Relaxed structures from a DFT study of these cases:
- H2 adsorbed on a full inhibitor layer of iodoethane (bound by EtI + H* → C2H5* + HI; 4.5 per nm²) on amorphous Al2O3 with 7.2 OH per nm²
- the reaction C2H5O* + H2 → C2H6O + H* at a full inhibitor layer of iodoethane (bound by EtI + H* → C2H5* + HI; 4.5 per nm²) on amorphous Al2O3 with 7.2 OH per nm²
- the reaction C2H5* + H2 → C2H6 + H* at a full inhibitor layer of iodoethane (bound by EtI + H* → C2H5* + HI; 4.5 per nm²) on amorphous Al2O3 with 7.2 OH per nm²

They can include metastable forms and reference structures, such as a clean host or a free molecule. Learned potentials proposed many of the starting structures, and made any amorphous part.

A slab (Al36C10H36O61), relaxed in r2SCAN+rVV10 with the first 52 atoms held:
143
Lattice="10.3634 0 0 -0.0736 10.699 0 0 0 30" pbc="T T F"
H 0.559 4.656 6
H 9.607 0.713 6.199
H 5.632 10.403 6.731
O 0.467 5.129 6.829
O 9.748 10.666 6.761
H 9.216 6.821 7.071
O 5.081 10.394 7.52
H 5.85 3.325 7.611
H 1.074 0.032 7.696
O 8.667 6.339 7.703
O 9.895 2.857 7.856
O 7.309 9.059 7.923
O 7.394 1.112 8.008
O 5.21 2.731 8.013
O 2.407 3.369 8.13
Al 9.449 4.684 8.081
Al 1.776 5.05 8.104
O 2.843 6.349 8.106
Al 8.641 10.293 8.097
O 1.708 0.529 8.281
Al 1.059 2.227 8.485
Al 5.694 1.061 8.626
O 7.882 4.029 8.639
O 9.609 8.793 8.656
Al 8.473 2.212 8.85
Al 5.698 9.097 8.78
Al 8.071 7.672 8.858
O 3.776 9.044 9.201
Al 3.864 3.176 9.336
O 0.419 4.942 9.326
O 9.387 0.712 9.424
Al 3.141 7.388 9.432
O 4.031 1.361 9.509
O 6.329 7.542 9.528
Al 2.936 10.63 9.5
O 5.972 10.427 9.972
Al 6.879 4.149 10.114
O 0.801 2.328 10.245
O 5.134 4.168 10.174
Al 10.305 8.272 10.16
O 1.593 7.613 10.329
O 9.011 7.104 10.36
O 7.605 2.534 10.503
O 2.728 4.054 10.619
Al 0.226 0.58 10.739
O 4.096 6.629 10.674
Al 0.954 4.024 10.781
O 1.936 10.629 10.955
O 7.274 5.504 11.122
Al 5.875 6.843 11.183
O 9.971 9.604 11.252
Al 4.009 4.947 11.604
Al 5.885 10.114 11.644
Al 8.892 5.934 11.698
O 10.061 4.547 11.958
Al 8.005 1.812 12.089
Al 1.987 7.27 12.081
O 9.739 1.331 12.211
O 6.376 8.448 12.209
O 4.385 10.532 12.503
O 6.887 0.541 12.586
O 2.476 5.653 12.563
O 5.232 5.964 12.617
O 0.268 7.42 12.658
Al 2.549 10.396 12.689
O 4.505 3.559 12.754
Al 10.092 9.12 12.898
O 2.725 8.536 13.066
O 7.606 3.121 13.163
O 2.295 1.425 13.318
O 8.616 5.934 13.503
O 0.869 10.226 13.545
Al 0.383 1.206 13.714
Al 3.489 2.578 13.813
Al 5.995 3.325 13.771
Al 9.695 4.373 13.812
Al 7.074 8.512 13.903
Al 5.352 0.226 14.047
O 8.826 8.599 13.971
Al 2.275 5.361 14.303
Al 5.12 6.145 14.32
O 0.312 2.917 14.365
O 5.059 1.905 14.489
O 0.56 5.525 14.54
Al 9.949 7.049 14.459
H 1.275 3.255 14.649
O 2.626 3.74 14.773
O 6.488 7.131 14.794
O 6.628 9.998 14.818
O 9.381 0.933 14.926
O 6.021 4.704 14.909
O 3.485 6.577 14.872
Al 2.84 8.339 14.936
O 3.889 9.979 14.908
Al 7.618 5.605 15.054
O 0.969 8.049 15.193
O 8.643 4.125 15.306
Al 8.092 0.004 15.714
Al 9.155 2.521 15.85
O 8.845 6.684 15.908
H 3.907 10.034 15.883
H 0.74 8.555 15.983
H 1.948 1.485 16.394
O 7.593 1.637 16.379
O 3.038 8.61 16.688
H 1.253 3.869 16.922
H 5.007 0.922 16.978
O 8.506 9.621 16.95
H 9.967 5.542 17.218
C 9.273 6.388 17.24
O 10.04 2.583 17.327
H 6.331 2.953 17.315
C 2.008 1.915 17.4
C 6.795 1.983 17.522
H 3.021 2.301 17.536
H 1.99 7.033 17.531
C 0.985 3.027 17.577
H 9.792 7.266 17.632
H 7.559 5.169 17.719
H 3.743 6.949 17.686
C 2.892 7.648 17.699
H 0.044 9.378 17.728
C 5.736 0.939 17.79
H 9.83 0.304 17.887
C 9.477 9.942 17.926
H 6.106 10.646 17.902
H 1.838 1.107 18.115
C 8.063 6.071 18.088
H 7.362 6.908 18.076
H 7.465 2.096 18.38
H 1.04 3.402 18.608
H 5.198 1.177 18.71
H 8.353 5.864 19.12
C 2.806 8.314 19.059
H 1.95 8.992 19.101
H 3.709 8.898 19.249
C 8.981 9.6 19.317
H 8.718 8.543 19.389
H 8.092 10.188 19.556
H 9.648 2.166 19.693
H 2.698 7.57 19.851
H 9.746 9.822 20.065
H 9.662 2.114 20.437

A slab (Al36C10H34O61), relaxed in r2SCAN+rVV10 with the first 52 atoms held:
141
Lattice="10.3634 0 0 -0.0736 10.699 0 0 0 30" pbc="T T F"
H 0.559 4.656 6
H 9.607 0.713 6.199
H 5.632 10.403 6.731
O 0.467 5.129 6.829
O 9.748 10.666 6.761
H 9.216 6.821 7.071
O 5.081 10.394 7.52
H 5.85 3.325 7.611
H 1.074 0.032 7.696
O 8.667 6.339 7.703
O 9.895 2.857 7.856
O 7.309 9.059 7.923
O 7.394 1.112 8.008
O 5.21 2.731 8.013
O 2.407 3.369 8.13
Al 9.449 4.684 8.081
Al 1.776 5.05 8.104
O 2.843 6.349 8.106
Al 8.641 10.293 8.097
O 1.708 0.529 8.281
Al 1.059 2.227 8.485
Al 5.694 1.061 8.626
O 7.882 4.029 8.639
O 9.609 8.793 8.656
Al 8.473 2.212 8.85
Al 5.698 9.097 8.78
Al 8.071 7.672 8.858
O 3.776 9.044 9.201
Al 3.864 3.176 9.336
O 0.419 4.942 9.326
O 9.387 0.712 9.424
Al 3.141 7.388 9.432
O 4.031 1.361 9.509
O 6.329 7.542 9.528
Al 2.936 10.63 9.5
O 5.972 10.427 9.972
Al 6.879 4.149 10.114
O 0.801 2.328 10.245
O 5.134 4.168 10.174
Al 10.305 8.272 10.16
O 1.593 7.613 10.329
O 9.011 7.104 10.36
O 7.605 2.534 10.503
O 2.728 4.054 10.619
Al 0.226 0.58 10.739
O 4.096 6.629 10.674
Al 0.954 4.024 10.781
O 1.936 10.629 10.955
O 7.274 5.504 11.122
Al 5.875 6.843 11.183
O 9.971 9.604 11.252
Al 4.009 4.947 11.604
Al 5.886 10.112 11.644
Al 8.892 5.933 11.696
O 10.061 4.547 11.957
Al 8.005 1.811 12.089
Al 1.989 7.271 12.081
O 9.738 1.327 12.216
O 6.377 8.449 12.212
O 4.386 10.531 12.501
O 6.888 0.538 12.588
O 2.478 5.653 12.563
O 5.233 5.964 12.617
O 0.271 7.422 12.658
Al 2.549 10.397 12.691
O 4.504 3.558 12.751
Al 10.092 9.122 12.898
O 2.729 8.537 13.066
O 7.606 3.123 13.159
O 2.295 1.426 13.317
O 8.617 5.934 13.5
O 0.87 10.225 13.545
Al 0.38 1.204 13.721
Al 3.488 2.579 13.811
Al 5.996 3.33 13.763
Al 9.696 4.374 13.811
Al 7.076 8.518 13.908
Al 5.352 0.228 14.044
O 8.827 8.6 13.971
Al 2.278 5.361 14.304
Al 5.122 6.147 14.319
O 0.311 2.917 14.361
O 5.062 1.907 14.483
O 0.562 5.525 14.537
Al 9.953 7.05 14.454
H 1.271 3.254 14.649
O 2.63 3.74 14.775
O 6.491 7.133 14.795
O 6.626 10.003 14.828
O 9.389 0.929 14.947
O 6.024 4.706 14.904
O 3.488 6.578 14.871
Al 2.844 8.341 14.936
O 3.882 9.992 14.908
Al 7.62 5.608 15.05
O 0.973 8.048 15.193
O 8.644 4.128 15.305
Al 8.083 0.017 15.734
Al 9.165 2.527 15.858
O 8.852 6.686 15.902
H 3.886 10.066 15.881
H 0.746 8.546 15.988
H 1.916 1.428 16.316
O 7.589 1.662 16.369
O 3.042 8.606 16.689
H 5.685 2.304 16.798
H 1.35 3.802 16.994
O 8.49 9.635 16.978
H 9.933 5.48 17.19
C 9.298 6.372 17.223
C 6.626 2.132 17.326
O 10.06 2.596 17.322
C 1.985 1.781 17.351
H 3.019 2.09 17.528
H 2.041 6.974 17.481
C 1.028 2.94 17.596
H 9.888 7.215 17.59
H 0.096 9.599 17.622
H 6.983 3.096 17.699
H 7.502 5.296 17.731
H 3.789 6.969 17.693
C 2.907 7.628 17.685
C 9.47 9.98 17.938
H 9.662 0.37 18.017
H 1.754 0.935 18.002
H 6.132 0.178 18.109
C 8.09 6.145 18.102
H 7.459 7.035 18.113
C 6.447 1.162 18.468
H 1.102 3.246 18.649
H 7.379 1.043 19.02
C 2.744 8.272 19.048
H 8.386 5.899 19.123
H 1.854 8.905 19.069
H 5.682 1.536 19.151
H 9.139 8.321 19.301
H 3.61 8.899 19.273
C 9.14 9.411 19.305
H 8.152 9.743 19.626
H 2.65 7.515 19.829
H 9.873 9.749 20.041

A slab (Al36C8H30O61), relaxed in r2SCAN+rVV10 with the first 52 atoms held:
135
Lattice="10.3634 0 0 -0.0736 10.699 0 0 0 30" pbc="T T F"
H 0.559 4.656 6
H 9.607 0.713 6.199
H 5.632 10.403 6.731
O 0.467 5.129 6.829
O 9.748 10.666 6.761
H 9.216 6.821 7.071
O 5.081 10.394 7.52
H 5.85 3.325 7.611
H 1.074 0.032 7.696
O 8.667 6.339 7.703
O 9.895 2.857 7.856
O 7.309 9.059 7.923
O 7.394 1.112 8.008
O 5.21 2.731 8.013
O 2.407 3.369 8.13
Al 9.449 4.684 8.081
Al 1.776 5.05 8.104
O 2.843 6.349 8.106
Al 8.641 10.293 8.097
O 1.708 0.529 8.281
Al 1.059 2.227 8.485
Al 5.694 1.061 8.626
O 7.882 4.029 8.639
O 9.609 8.793 8.656
Al 8.473 2.212 8.85
Al 5.698 9.097 8.78
Al 8.071 7.672 8.858
O 3.776 9.044 9.201
Al 3.864 3.176 9.336
O 0.419 4.942 9.326
O 9.387 0.712 9.424
Al 3.141 7.388 9.432
O 4.031 1.361 9.509
O 6.329 7.542 9.528
Al 2.936 10.63 9.5
O 5.972 10.427 9.972
Al 6.879 4.149 10.114
O 0.801 2.328 10.245
O 5.134 4.168 10.174
Al 10.305 8.272 10.16
O 1.593 7.613 10.329
O 9.011 7.104 10.36
O 7.605 2.534 10.503
O 2.728 4.054 10.619
Al 0.226 0.58 10.739
O 4.096 6.629 10.674
Al 0.954 4.024 10.781
O 1.936 10.629 10.955
O 7.274 5.504 11.122
Al 5.875 6.843 11.183
O 9.971 9.604 11.252
Al 4.009 4.947 11.604
Al 5.883 10.124 11.643
Al 8.893 5.932 11.701
O 10.056 4.54 11.957
Al 8.012 1.816 12.09
Al 1.987 7.266 12.078
O 9.743 1.333 12.21
O 6.363 8.451 12.196
O 4.384 10.539 12.501
O 6.888 0.55 12.58
O 2.475 5.65 12.565
O 5.235 5.969 12.621
O 0.266 7.414 12.656
Al 2.548 10.398 12.689
O 4.516 3.565 12.763
Al 10.094 9.117 12.895
O 2.727 8.535 13.055
O 7.632 3.122 13.183
O 2.297 1.429 13.32
O 8.608 5.917 13.511
O 0.871 10.223 13.54
Al 0.384 1.201 13.715
Al 3.49 2.586 13.819
Al 6.009 3.333 13.781
Al 9.668 4.353 13.815
Al 7.059 8.51 13.876
O 8.809 8.597 13.941
Al 5.335 0.232 14.049
Al 2.262 5.36 14.308
Al 5.124 6.143 14.324
O 0.297 2.905 14.377
O 5.064 1.913 14.497
O 0.542 5.509 14.534
Al 9.947 7.033 14.453
H 1.255 3.251 14.661
O 2.616 3.739 14.777
O 6.484 7.145 14.807
O 6.606 9.989 14.799
O 9.372 0.912 14.913
O 6.038 4.714 14.919
O 3.486 6.573 14.871
Al 2.837 8.336 14.921
O 3.864 9.993 14.898
Al 7.636 5.625 15.095
O 0.975 8.038 15.169
O 8.65 4.136 15.349
Al 8.011 10.676 15.679
Al 9.153 2.503 15.859
O 8.842 6.748 15.94
H 3.851 10.061 15.872
H 0.796 8.412 16.041
H 8.524 7.604 16.3
H 2.021 1.521 16.396
O 7.593 1.587 16.384
O 3.016 8.619 16.673
O 8.502 9.427 16.78
H 1.187 3.833 17.033
H 5.068 0.716 17.06
H 6.22 2.882 17.185
H 0.074 10.088 17.179
O 10.042 2.44 17.324
C 2.033 1.893 17.427
C 6.759 1.979 17.486
H 1.928 7.081 17.547
H 3.024 2.313 17.616
C 0.952 2.943 17.634
H 3.676 6.978 17.733
C 2.837 7.689 17.709
C 9.618 9.528 17.657
C 5.792 0.881 17.86
H 9.979 8.508 17.861
H 1.878 1.037 18.089
H 6.244 10.644 18.066
H 7.414 2.229 18.326
H 0.959 3.263 18.684
H 9.062 0.548 18.784
H 5.233 1.161 18.754
C 2.735 8.404 19.042
H 1.884 9.089 19.043
C 9.255 10.204 18.963
H 3.638 8.992 19.221
H 8.422 9.685 19.44
H 10.106 10.193 19.648
H 2.612 7.694 19.862
